Relaxed surfaces of Bi2O2Se (I4/mmm)

Miller indices refer to the conventional cell with roughly a = 3.9 Å, c = 12.2 Å. A slab's termination, or an adsorbate's site, needn't be the most stable one. Unless it was free, the lattice is the bulk crystal's, which may come from another functional.

A (001) slab (8 Bi, 8 O and 4 Se atoms), relaxed in r2SCAN:
20
Lattice="3.8927 0 0 0 7.7855 0 0 0 26.7469" pbc="T T F"
Se 0 0 7.513
Bi 1.946 1.757 8.98
Bi 1.946 6.029 8.98
O 1.946 0 10.299
O 0 1.932 10.271
O 1.946 3.893 10.251
O 0 5.854 10.271
Bi 0 3.893 11.438
Bi 0 0 11.639
Se 1.946 1.859 13.373
Se 1.946 5.927 13.373
Bi 0 0 15.108
Bi 0 3.893 15.309
O 1.946 0 16.447
O 0 1.932 16.476
O 1.946 3.893 16.496
O 0 5.854 16.476
Bi 1.946 1.757 17.767
Bi 1.946 6.029 17.767
Se 0 0 19.234

A (001) slab with H added as an adsorbate (16 Bi, 1 H, 16 O and 8 Se atoms), relaxed in r2SCAN with the first 22 atoms held:
41
Lattice="7.7855 0 0 0 7.7855 0 0 0 26.7469" pbc="T T F"
Se 0 0 6.263
Se 3.893 0 6.263
Bi 1.946 1.757 7.73
Bi 5.839 1.757 7.73
Bi 1.946 6.029 7.73
Bi 5.839 6.029 7.73
O 1.946 0 9.049
O 5.839 0 9.049
O 0 1.932 9.021
O 3.893 1.932 9.021
O 1.946 3.893 9.001
O 5.839 3.893 9.001
O 0 5.854 9.021
O 3.893 5.854 9.021
Bi 0 3.893 10.188
Bi 3.893 3.893 10.188
Bi 0 0 10.389
Bi 3.893 0 10.389
Se 1.946 1.859 12.123
Se 5.839 1.859 12.123
Se 1.946 5.927 12.123
Se 5.839 5.927 12.123
Bi 3.909 0.001 13.799
Bi 0.012 0.004 13.921
Bi 3.897 3.895 13.876
Bi 0.017 3.894 14.007
O 3.9 5.826 15.149
O 1.939 0.001 15.228
O 5.863 0.002 15.229
O 0.01 1.955 15.244
O 3.9 1.964 15.151
O 1.994 3.895 15.153
O 5.808 3.895 15.153
O 0.01 5.833 15.245
Bi 2.051 1.862 16.441
Bi 5.753 1.875 16.43
Bi 2.048 5.924 16.438
Bi 5.756 5.913 16.428
Se 0.012 0.004 17.947
Se 3.899 0.005 17.937
H 0.063 7.784 19.409

A (001) slab with H added as an adsorbate (16 Bi, 1 H, 16 O and 8 Se atoms), relaxed in r2SCAN with the first 22 atoms held:
41
Lattice="7.7855 0 0 0 7.7855 0 0 0 26.7469" pbc="T T F"
Se 0 0 6.263
Se 3.893 0 6.263
Bi 1.946 1.757 7.73
Bi 5.839 1.757 7.73
Bi 1.946 6.029 7.73
Bi 5.839 6.029 7.73
O 1.946 0 9.049
O 5.839 0 9.049
O 0 1.932 9.021
O 3.893 1.932 9.021
O 1.946 3.893 9.001
O 5.839 3.893 9.001
O 0 5.854 9.021
O 3.893 5.854 9.021
Bi 0 3.893 10.188
Bi 3.893 3.893 10.188
Bi 0 0 10.389
Bi 3.893 0 10.389
Se 1.946 1.859 12.123
Se 5.839 1.859 12.123
Se 1.946 5.927 12.123
Se 5.839 5.927 12.123
Bi 3.993 4.084 13.831
Bi 7.694 4.083 13.835
Bi 3.838 0.25 13.928
Bi 0.06 0.253 13.927
O 1.951 3.991 14.994
O 3.987 2.106 15.142
O 7.693 2.108 15.143
O 5.841 0.092 15.229
O 5.839 4.06 15.161
O 0.029 5.876 15.231
O 3.868 5.88 15.228
H 1.958 3.064 15.274
O 1.948 0.11 15.394
Bi 5.839 2.017 16.341
Bi 5.843 6.042 16.391
Bi 1.951 5.969 16.466
Bi 1.945 1.464 17.223
Se 3.903 7.765 18.185
Se 7.777 7.763 18.187

A (001) slab with H added as an adsorbate (16 Bi, 1 H, 16 O and 8 Se atoms), relaxed in r2SCAN with the first 22 atoms held:
41
Lattice="7.7855 0 0 0 7.7855 0 0 0 26.7469" pbc="T T F"
Se 0 0 6.263
Se 3.893 0 6.263
Bi 1.946 1.757 7.73
Bi 5.839 1.757 7.73
Bi 1.946 6.029 7.73
Bi 5.839 6.029 7.73
O 1.946 0 9.049
O 5.839 0 9.049
O 0 1.932 9.021
O 3.893 1.932 9.021
O 1.946 3.893 9.001
O 5.839 3.893 9.001
O 0 5.854 9.021
O 3.893 5.854 9.021
Bi 0 3.893 10.188
Bi 3.893 3.893 10.188
Bi 0 0 10.389
Bi 3.893 0 10.389
Se 1.946 1.859 12.123
Se 5.839 1.859 12.123
Se 1.946 5.927 12.123
Se 5.839 5.927 12.123
Bi 0.342 4.09 13.698
Bi 0.034 0.117 13.885
Bi 4.027 0.096 13.988
Bi 4.098 3.773 14.004
O 0.051 2.064 15.08
O 5.965 3.909 15.147
O 2.049 4.02 15.092
H 6.965 2.526 15.173
O 0.088 5.836 15.179
O 1.969 0.008 15.279
O 3.926 1.93 15.263
O 4.008 5.825 15.289
O 5.909 7.765 15.364
Bi 5.973 5.725 16.334
Bi 2.037 5.831 16.348
Bi 2.047 1.698 16.699
Bi 5.78 1.443 17.094
Se 0.092 0.136 18.194
Se 3.793 0.122 18.269

A (001) slab (16 Bi, 16 O and 8 Se atoms), relaxed in r2SCAN with the first 22 atoms held:
40
Lattice="7.7855 0 0 0 7.7855 0 0 0 26.7469" pbc="T T F"
Se 0 0 6.263
Se 3.893 0 6.263
Bi 1.946 1.757 7.73
Bi 5.839 1.757 7.73
Bi 1.946 6.029 7.73
Bi 5.839 6.029 7.73
O 1.946 0 9.049
O 5.839 0 9.049
O 0 1.932 9.021
O 3.893 1.932 9.021
O 1.946 3.893 9.001
O 5.839 3.893 9.001
O 0 5.854 9.021
O 3.893 5.854 9.021
Bi 0 3.893 10.188
Bi 3.893 3.893 10.188
Bi 0 0 10.389
Bi 3.893 0 10.389
Se 1.946 1.859 12.123
Se 5.839 1.859 12.123
Se 1.946 5.927 12.123
Se 5.839 5.927 12.123
Bi 3.906 0.144 13.893
Bi 0.011 0.152 13.891
Bi 0.01 3.919 14.017
Bi 3.902 3.914 14.017
O 0.015 1.986 15.177
O 3.897 1.985 15.178
O 1.955 4.064 15.182
O 5.847 4.06 15.182
O 1.954 0.004 15.253
O 5.847 0.006 15.254
O 0.007 5.866 15.287
O 3.903 5.868 15.284
Bi 1.955 5.918 16.405
Bi 5.848 5.913 16.403
Bi 1.956 1.687 16.682
Bi 5.849 1.681 16.691
Se 0.009 0.21 18.081
Se 3.902 0.211 18.082

A (001) slab (16 Bi, 16 O and 8 Se atoms), relaxed in HSE06+D4 with the first 22 atoms held:
40
Lattice="7.7855 0 0 0 7.7855 0 0 0 26.7469" pbc="T T F"
Se 0 0 6.263
Se 3.893 0 6.263
Bi 1.946 1.757 7.73
Bi 5.839 1.757 7.73
Bi 1.946 6.029 7.73
Bi 5.839 6.029 7.73
O 1.946 0 9.049
O 5.839 0 9.049
O 0 1.932 9.021
O 3.893 1.932 9.021
O 1.946 3.893 9.001
O 5.839 3.893 9.001
O 0 5.854 9.021
O 3.893 5.854 9.021
Bi 0 3.893 10.188
Bi 3.893 3.893 10.188
Bi 0 0 10.389
Bi 3.893 0 10.389
Se 1.946 1.859 12.123
Se 5.839 1.859 12.123
Se 1.946 5.927 12.123
Se 5.839 5.927 12.123
Bi 0.007 0.156 13.815
Bi 3.9 0.154 13.816
Bi 0.006 3.915 13.934
Bi 3.898 3.914 13.934
O 0.004 1.981 15.078
O 3.896 1.981 15.078
O 1.95 4.059 15.086
O 5.842 4.06 15.084
O 1.95 -0.001 15.151
O 5.843 0.001 15.153
O 0.004 5.855 15.186
O 3.897 5.857 15.185
Bi 1.95 5.909 16.278
Bi 5.843 5.909 16.277
Bi 1.956 1.663 16.568
Bi 5.848 1.662 16.573
Se 0.007 0.193 17.931
Se 3.899 0.194 17.932

A (001) slab with H added as an adsorbate (16 Bi, 1 H, 16 O and 8 Se atoms), relaxed in HSE06+D4 with the first 22 atoms held:
41
Lattice="7.7855 0 0 0 7.7855 0 0 0 26.7469" pbc="T T F"
Se 0 0 6.263
Se 3.893 0 6.263
Bi 1.946 1.757 7.73
Bi 5.839 1.757 7.73
Bi 1.946 6.029 7.73
Bi 5.839 6.029 7.73
O 1.946 0 9.049
O 5.839 0 9.049
O 0 1.932 9.021
O 3.893 1.932 9.021
O 1.946 3.893 9.001
O 5.839 3.893 9.001
O 0 5.854 9.021
O 3.893 5.854 9.021
Bi 0 3.893 10.188
Bi 3.893 3.893 10.188
Bi 0 0 10.389
Bi 3.893 0 10.389
Se 1.946 1.859 12.123
Se 5.839 1.859 12.123
Se 1.946 5.927 12.123
Se 5.839 5.927 12.123
Bi 3.986 4.066 13.745
Bi 0.053 0.233 13.837
Bi 3.836 0.225 13.838
Bi 7.694 4.051 13.757
O 1.956 3.977 14.887
O 3.972 2.074 15.045
O 7.693 2.081 15.048
O 5.833 4.023 15.048
O 5.841 0.08 15.117
O 0.015 5.852 15.12
O 3.875 5.874 15.106
H 1.977 3.049 15.155
O 1.939 0.081 15.259
Bi 5.828 1.985 16.211
Bi 5.838 6.031 16.239
Bi 1.947 5.966 16.337
Bi 1.936 1.457 17.028
Se 0.008 7.741 17.996
Se 3.873 7.748 17.992

A (219) slab (20 Bi, 20 O and 10 Se atoms), relaxed in r2SCAN+rVV10:
50
Lattice="8.6724 0 0 -2.6017 9.9037 0 0 0 24.6026" pbc="T T F"
O -1.044 7.367 7.286
Bi -0.076 9.413 7.373
Se 1.742 2.61 7.666
O 1.573 8.018 7.785
Bi 0.528 6.072 7.951
O 4.388 8.751 8.244
Bi 7.847 1.225 8.426
Se 6.968 4.008 8.633
Bi 5.925 7.428 8.885
O -1.7 9.398 8.856
O 3.459 0.193 9.263
Bi 4.115 2.651 9.323
Bi 2.689 8.699 9.597
Se 3.438 5.396 9.706
O 6.089 0.895 9.827
O 0.003 1.517 10.425
Bi 0.838 3.696 10.507
Se -0.007 6.794 10.575
Bi 1.845 0.134 10.832
O 2.604 2.245 10.958
O 5.166 2.922 11.483
Bi 6.067 4.984 11.534
Se 5.268 8.184 11.728
Bi 6.807 1.441 11.9
O -0.884 3.553 12.032
O 1.751 4.314 12.57
Bi 2.733 6.425 12.702
Se 1.67 9.587 12.875
Bi 3.473 2.882 13.068
O 4.373 4.945 13.12
O 6.936 5.622 13.644
Bi -0.978 7.733 13.771
Se 0.874 1.073 14.028
Bi 0.029 4.171 14.096
O 0.864 6.349 14.177
O 3.451 6.971 14.775
Se 6.101 2.471 14.896
Bi 4.249 9.071 15.006
Bi 5.424 5.215 15.279
O 6.081 7.674 15.34
Bi 3.614 0.439 15.717
O -0.035 8.372 15.746
Se 2.572 3.859 15.97
Bi 1.693 6.642 16.177
O 2.55 9.019 16.359
Bi 0.34 1.794 16.651
O 5.365 9.753 16.818
Se -0.875 5.257 16.936
Bi -1.659 8.357 17.229
O 1.911 0.499 17.317

A (118) slab (32 Bi, 32 O and 16 Se atoms), relaxed in r2SCAN+rVV10:
80
Lattice="10.9698 0 0 2.7424 12.5498 0 0 0 25.1172" pbc="T T F"
Se 10.963 0.039 7.386
Bi 5.49 3.468 7.543
Bi 10.972 3.338 7.561
O 1.337 5.047 7.992
O 9.638 5.05 7.989
O 4.166 5.112 7.965
O 6.815 5.117 7.961
Bi 8.458 0.446 8.661
Bi 2.525 0.459 8.691
Bi 10.972 6.621 8.669
Bi 5.492 6.703 8.678
Se 5.489 10.249 8.67
Se 10.946 10.251 8.66
O 4.161 2.688 9.076
O 6.809 2.698 9.085
O 1.343 2.671 9.161
O 9.631 2.676 9.158
Bi 2.761 4.409 9.605
Bi 8.215 4.411 9.605
Se 2.746 7.747 9.887
Se 8.224 7.772 9.913
Bi 2.733 10.686 9.86
Bi 8.252 10.749 10.042
O 6.846 0.239 10.476
O 1.371 0.264 10.497
O 4.103 0.252 10.471
O 9.584 0.265 10.491
Bi 5.484 1.981 10.805
Bi 10.966 2.038 10.884
Se 5.486 5.434 11.141
Se 10.974 5.405 11.158
Bi 5.481 8.672 11.486
Bi 10.98 8.61 11.554
O 4.112 10.42 11.852
O 6.882 10.414 11.867
O 9.577 10.404 11.867
O 12.327 10.414 11.859
Bi 5.512 12.246 12.214
Bi 10.939 12.238 12.201
Se 2.731 2.957 12.56
Se 8.239 2.966 12.557
Bi 2.773 6.234 12.916
Bi 8.2 6.226 12.904
O 4.135 8.069 13.25
O 6.83 8.058 13.25
O 9.6 8.052 13.265
O 12.355 8.058 13.258
Bi 8.231 9.8 13.631
Bi 2.732 9.862 13.563
Se 5.484 0.488 13.976
Se 10.966 0.517 13.96
Bi 10.973 3.885 14.234
Bi 5.486 3.942 14.312
O 1.386 5.658 14.626
O 4.123 5.684 14.641
O 6.866 5.67 14.646
O 9.599 5.658 14.62
Bi 5.46 7.723 15.075
Se 5.488 10.7 15.205
Se 10.966 10.725 15.23
Bi 10.979 7.786 15.257
Bi 2.755 1.511 15.512
Bi 8.208 1.513 15.512
O 1.339 3.247 15.959
O 4.161 3.224 16.032
O 6.809 3.234 16.041
O 9.627 3.252 15.956
Bi 8.444 5.464 16.426
Se 8.223 8.223 16.447
Bi 8.221 11.77 16.439
Bi 2.74 11.851 16.448
Bi 2.512 5.477 16.456
Se 2.766 8.222 16.457
O 1.332 0.872 17.128
O 9.633 0.875 17.125
O 4.154 0.805 17.156
O 6.803 0.81 17.152
Bi 5.479 2.455 17.574
Bi 10.967 2.585 17.556
Se 10.976 5.883 17.731

A (217) slab (36 Bi, 36 O and 18 Se atoms), relaxed in r2SCAN+rVV10:
90
Lattice="8.6468 0 0 -1.7396 17.2573 0 0 0 25.5212" pbc="T T F"
Se 8.585 0.075 7.476
O 4.267 3.385 7.484
O 3.458 11.84 7.571
Bi 6.814 2.23 7.84
Bi 5.53 11.076 7.943
Bi 3.204 1.662 7.953
O 5.158 0.721 8.13
Bi 2.187 10.204 8.093
O 4.284 9.315 8.169
Se -0.012 12.095 8.496
Se 0.725 3.566 8.569
O 5.288 6.59 8.72
O 4.374 15.214 8.741
Bi 6.615 14.905 9.001
Bi 4.055 4.832 9.107
Bi 7.493 5.953 9.203
Bi 3.131 13.499 9.21
O 6.117 4.114 9.415
O 5.185 12.673 9.39
Se 1.684 7.247 9.687
Se 0.814 15.805 9.778
O 6.956 1.608 9.946
O 6.069 10.211 9.93
Bi 4.711 8.237 10.031
Bi 3.829 16.926 10.016
Bi 0.54 0.963 10.248
Bi -0.384 9.575 10.448
O 6.944 7.688 10.594
O 6.091 16.328 10.582
Se 3.48 2.134 10.715
Se 2.588 10.732 10.777
O 7.79 5.175 11.22
O 6.915 13.779 11.209
Bi 6.517 3.228 11.447
Bi 5.66 11.914 11.449
Bi 0.388 13.135 11.415
Bi 1.348 4.517 11.561
O -0.003 2.673 11.88
O -0.865 11.254 11.864
Se 3.509 14.246 12.061
Se 4.302 5.651 12.192
O 0.927 0.086 12.478
O 0.019 8.733 12.492
Bi 6.447 15.565 12.713
Bi 1.342 16.605 12.749
Bi 7.356 6.934 12.772
Bi 2.251 7.974 12.809
O 0.863 6.196 13.044
O 0.032 14.806 13.029
Se 6.135 0.631 13.329
Se 5.189 9.293 13.46
O 1.794 3.609 13.641
O 0.916 12.285 13.657
Bi 0.443 1.765 13.961
Bi 3.92 3.054 14.074
Bi -0.337 10.404 14.106
Bi 3.038 11.625 14.072
O 2.648 1.107 14.301
O 1.783 9.761 14.312
Se 6.11 12.808 14.744
Se 6.957 4.148 14.806
O 2.607 7.212 14.94
O 1.754 15.851 14.927
Bi 0.435 13.964 15.073
Bi 1.251 5.319 15.273
Bi 4.869 6.613 15.505
Bi 3.987 15.302 15.49
O 3.482 4.674 15.575
O 2.629 13.328 15.591
Se -0.763 7.734 15.744
Se -1.633 16.292 15.834
O 4.321 2.168 16.106
O 3.513 10.866 16.131
Bi 2.945 0.329 16.318
Bi 5.567 10.04 16.311
Bi 6.383 1.45 16.414
Bi 2.083 8.634 16.52
O 4.324 8.325 16.78
O 3.41 16.95 16.801
Se 1.066 2.716 16.952
Se 0.064 11.444 17.025
O 5.279 5.561 17.391
Bi 6.511 13.335 17.428
O 4.414 14.224 17.352
Bi 7.234 4.62 17.568
Bi 3.168 12.463 17.578
Bi 3.624 4.052 17.681
O 6.17 2.897 18.037
Se 1.852 6.207 18.046
O 5.24 11.699 17.951

A (215) slab (16 Bi, 16 O and 8 Se atoms), relaxed in r2SCAN+rVV10:
40
Lattice="8.6724 0 0 -4.3362 7.481 0 0 0 25.0604" pbc="T T F"
O 5.903 4.51 7.236
Bi -1.31 3.009 7.509
Se 5.282 0.951 7.727
O -0.203 4.93 7.948
Bi -1.743 6.438 7.934
O 2.646 5.478 8.644
Bi 4.253 4.002 8.857
Se 1.673 2.118 8.953
Bi 3.284 7.476 9.335
O -3.433 5.98 9.359
Bi 0.917 4.81 9.815
O -0.944 6.566 9.992
Se -1.736 3.03 10.266
Bi 4.318 1.019 10.665
O 1.723 7.034 10.787
O 0.001 0.025 11.498
Bi -2.602 6.039 11.455
Se 3.528 4.045 11.742
Bi 0.907 2.03 12.141
O 2.583 0.53 12.177
O 5.222 1.038 12.883
Bi 2.562 7.018 12.919
Se -0.059 5.003 13.319
O -0.868 1.543 13.562
Bi 6.07 3.01 13.606
O 1.746 2.014 14.273
Bi 3.487 0.548 14.395
Se -3.468 6.018 14.795
O 4.413 2.482 15.068
Bi 2.552 4.238 15.246
Bi 0.185 1.572 15.725
O -1.771 3.068 15.702
Se 1.796 6.93 16.107
Bi -0.784 5.047 16.204
O 0.823 3.57 16.417
Bi 5.212 2.61 17.126
O 3.671 4.118 17.112
Se 2.523 0.616 17.334
Bi 4.779 6.039 17.551
O -2.434 4.538 17.824

A (211) slab (14 Bi, 14 O and 7 Se atoms), relaxed in r2SCAN+rVV10:
35
Lattice="6.6846 0 0 -3.3754 7.9885 0 0 0 26.9846" pbc="T T F"
Bi 4.421 1.838 7.752
O 0.399 7.641 8.027
Se 4.484 4.636 8.419
O 2.55 1.913 8.728
Bi 1.911 6.34 9.236
Bi -1.353 7.825 9.274
O 1.175 4.321 9.669
Se 5.772 1.408 10.018
O 0.069 6.609 10.514
Bi 2.78 3.148 10.635
Bi -0.593 4.424 10.955
O 2.254 0.909 11.279
Se 3.278 6.115 11.771
O 1.099 3.266 12.21
Bi 0.503 7.832 12.459
Bi 0.553 1.169 12.943
O -0.018 5.652 13.083
Se 4.434 2.815 13.492
O -1.173 7.966 13.902
Bi 1.631 4.461 14.042
Bi -1.694 5.787 14.525
O 1.085 2.365 14.774
Se 2.215 7.504 15.213
O -0.07 4.721 15.706
Bi 2.777 1.206 16.029
Bi -0.596 2.482 16.349
O -1.26 7.009 16.471
Se 3.097 4.223 16.967
O 1.009 1.309 17.316
Bi 0.162 5.794 17.71
Bi 3.583 7.279 17.748
O -0.365 3.717 18.257
Se 4.385 0.995 18.565
O -1.59 5.978 18.958
Bi 4.447 3.792 19.232

A (113) slab (40 Bi, 40 O and 20 Se atoms), relaxed in r2SCAN+rVV10:
100
Lattice="10.9698 0 0 2.7424 14.7085 0 0 0 25.8264" pbc="T T F"
Se 10.969 0.143 7.516
Bi 2.909 4.981 7.714
Bi 8.059 4.986 7.711
O 4.076 3.23 7.814
O 6.896 3.229 7.815
O 1.452 3.307 7.777
O 9.517 3.305 7.778
Bi 2.529 1.444 8.161
Bi 8.435 1.454 8.162
Se 5.49 6.442 8.302
Se 10.967 6.457 8.382
Bi 2.768 11.675 8.881
O 4.077 9.928 9.01
O 12.401 9.928 9.003
O 6.904 9.96 9.022
O 9.535 9.959 9.016
Bi 8.209 11.665 8.994
Bi 10.969 3.725 9.336
Bi 2.756 8.181 9.368
Bi 8.216 8.186 9.376
Bi 5.484 3.468 9.472
Se 5.457 13.127 9.575
Se 11 13.101 9.582
O 1.448 1.722 10.04
O 9.519 1.72 10.042
O 4.111 1.68 10.055
O 6.86 1.678 10.055
Bi 10.969 0.032 10.422
Se 2.748 5.034 10.487
Se 8.223 5.04 10.485
Bi 5.484 0.013 10.65
Bi 10.995 10.166 10.627
Bi 5.465 10.116 10.669
O 4.106 8.282 11.158
O 6.86 8.287 11.151
O 9.583 8.283 11.151
O 12.362 8.278 11.156
Bi 10.97 6.53 11.466
Bi 5.484 6.428 11.592
Se 2.743 11.666 11.69
Se 8.229 11.658 11.729
Bi 2.752 2.076 11.817
Bi 8.217 2.075 11.819
O 1.416 0.303 12.427
O 4.121 0.258 12.386
O 6.849 0.258 12.388
O 9.553 0.303 12.43
Bi 5.447 13.236 12.765
Bi 11.006 13.238 12.771
Se 10.969 3.465 12.884
Se 5.486 3.574 12.942
Bi 2.78 8.511 13.062
Bi 8.191 8.509 13.055
O 4.069 6.735 13.399
O 6.902 6.735 13.396
O 1.364 6.78 13.44
O 9.606 6.78 13.439
Bi 2.733 4.963 14.009
Bi 8.238 4.963 14.007
Se 5.485 10.08 14.137
Se 10.968 10.089 14.097
Bi 10.97 0.611 14.234
Bi 5.484 0.509 14.361
O 4.121 13.464 14.669
O 6.835 13.469 14.67
O 9.614 13.464 14.676
O 12.338 13.459 14.676
Bi 10.971 7.025 15.177
Bi 2.762 11.631 15.157
Bi 8.202 11.581 15.2
Se 2.737 2.004 15.34
Se 8.232 1.998 15.341
Bi 5.485 7.006 15.404
O 4.037 5.316 15.786
O 6.936 5.318 15.785
O 1.374 5.359 15.771
O 9.594 5.361 15.772
Se 8.197 8.646 16.244
Se 2.77 8.62 16.251
Bi 10.971 3.57 16.354
Bi 5.485 3.313 16.491
Bi 5.472 13.566 16.459
Bi 10.981 13.561 16.45
Bi 10.988 10.082 16.832
O 4.151 11.818 16.816
O 6.796 11.819 16.824
O 9.662 11.788 16.811
O 12.293 11.787 16.804
Bi 5.459 10.072 16.945
Se 5.487 0.582 17.444
Se 10.965 0.596 17.525
Bi 2.956 5.594 17.666
Bi 8.02 5.584 17.664
O 4.033 3.732 18.049
O 6.938 3.733 18.049
O 1.409 3.808 18.013
O 9.559 3.81 18.012
Bi 2.576 2.058 18.113
Bi 8.396 2.053 18.115
Se 5.486 6.896 18.311

A (116) slab (14 Bi, 14 O and 7 Se atoms), relaxed in r2SCAN+rVV10:
35
Lattice="5.4849 0 0 0 10.2397 0 0 0 24.6444" pbc="T T F"
Bi 0 4.706 7.295
O 1.337 6.522 7.473
O 4.148 6.522 7.473
Se 0 1.553 7.583
Bi 0 8.149 7.907
Bi 2.742 2.088 8.765
O 1.352 4.339 8.968
O 4.133 4.339 8.968
Se 2.742 9.508 9.075
Bi 2.742 6.119 9.153
Bi 0 0.328 10.48
Se 0 7.315 10.57
O 1.381 2.125 10.699
O 4.104 2.125 10.699
Bi 0 3.964 10.753
Bi 2.742 8.342 12.123
Se 2.742 5.055 12.322
O 1.385 10.175 12.322
O 4.1 10.175 12.322
Bi 2.742 1.768 12.521
Bi 0 6.146 13.892
O 1.381 7.985 13.945
O 4.104 7.985 13.945
Se 0 2.795 14.075
Bi 0 9.782 14.164
Bi 2.742 3.991 15.492
Se 2.742 0.602 15.569
O 1.352 5.771 15.676
O 4.133 5.771 15.676
Bi 2.742 8.022 15.88
Bi 0 1.961 16.738
Se 0 8.557 17.061
O 1.337 3.588 17.172
O 4.148 3.588 17.172
Bi 0 5.404 17.35

A (316) slab (20 Bi, 20 O and 10 Se atoms), relaxed in r2SCAN+rVV10:
50
Lattice="8.6468 0 0 -1.6884 10.0995 0 0 0 24.1599" pbc="T T F"
O 5.927 6.741 7.123
Bi 3.854 6.796 7.159
Se 3.595 9.493 7.426
O 2.508 1.873 7.454
Bi 4.495 2.485 7.799
O 3.423 4.295 8.297
Se 0.841 6.78 8.336
Bi 1.195 3.589 8.387
O 7.037 9.36 8.369
Bi 0.418 10.078 8.739
Bi 6.807 7.182 8.951
Bi 7.323 0.652 9.315
O 4.119 6.732 9.301
O 0.839 1.634 9.52
Se 6.889 4.065 9.473
Se 4.274 1.573 10.368
O 1.704 4.095 10.427
Bi 3.016 8.392 10.384
Bi 3.875 4.88 10.452
O 5.15 9.063 10.573
Bi 0.377 5.763 11.426
O 2.586 6.43 11.526
Se 0.03 9.065 11.528
O 7.761 1.313 11.609
Bi 1.219 2.004 11.81
Bi 6.507 3.098 12.35
O -0.035 3.79 12.551
Se 6.007 6.137 12.632
O 3.451 8.772 12.634
Bi 5.66 9.439 12.734
O 0.888 6.14 13.587
Bi 3.851 0.222 13.708
O 6.022 1.008 13.733
Se 3.452 3.529 13.792
Bi 3.021 6.81 13.776
O 6.887 3.468 14.64
Se 0.837 1.037 14.687
Bi 0.403 4.45 14.845
O 1.918 8.47 14.859
Bi -0.77 8.02 15.209
Bi 5.62 5.124 15.421
Bi 6.531 1.514 15.773
O 7.647 5.842 15.791
Se 5.197 8.422 15.824
O 4.303 0.808 15.863
Bi 3.23 2.617 16.361
O 5.218 3.23 16.706
Se 2.443 5.709 16.734
Bi 2.183 8.406 17.001
O 0.11 8.461 17.037
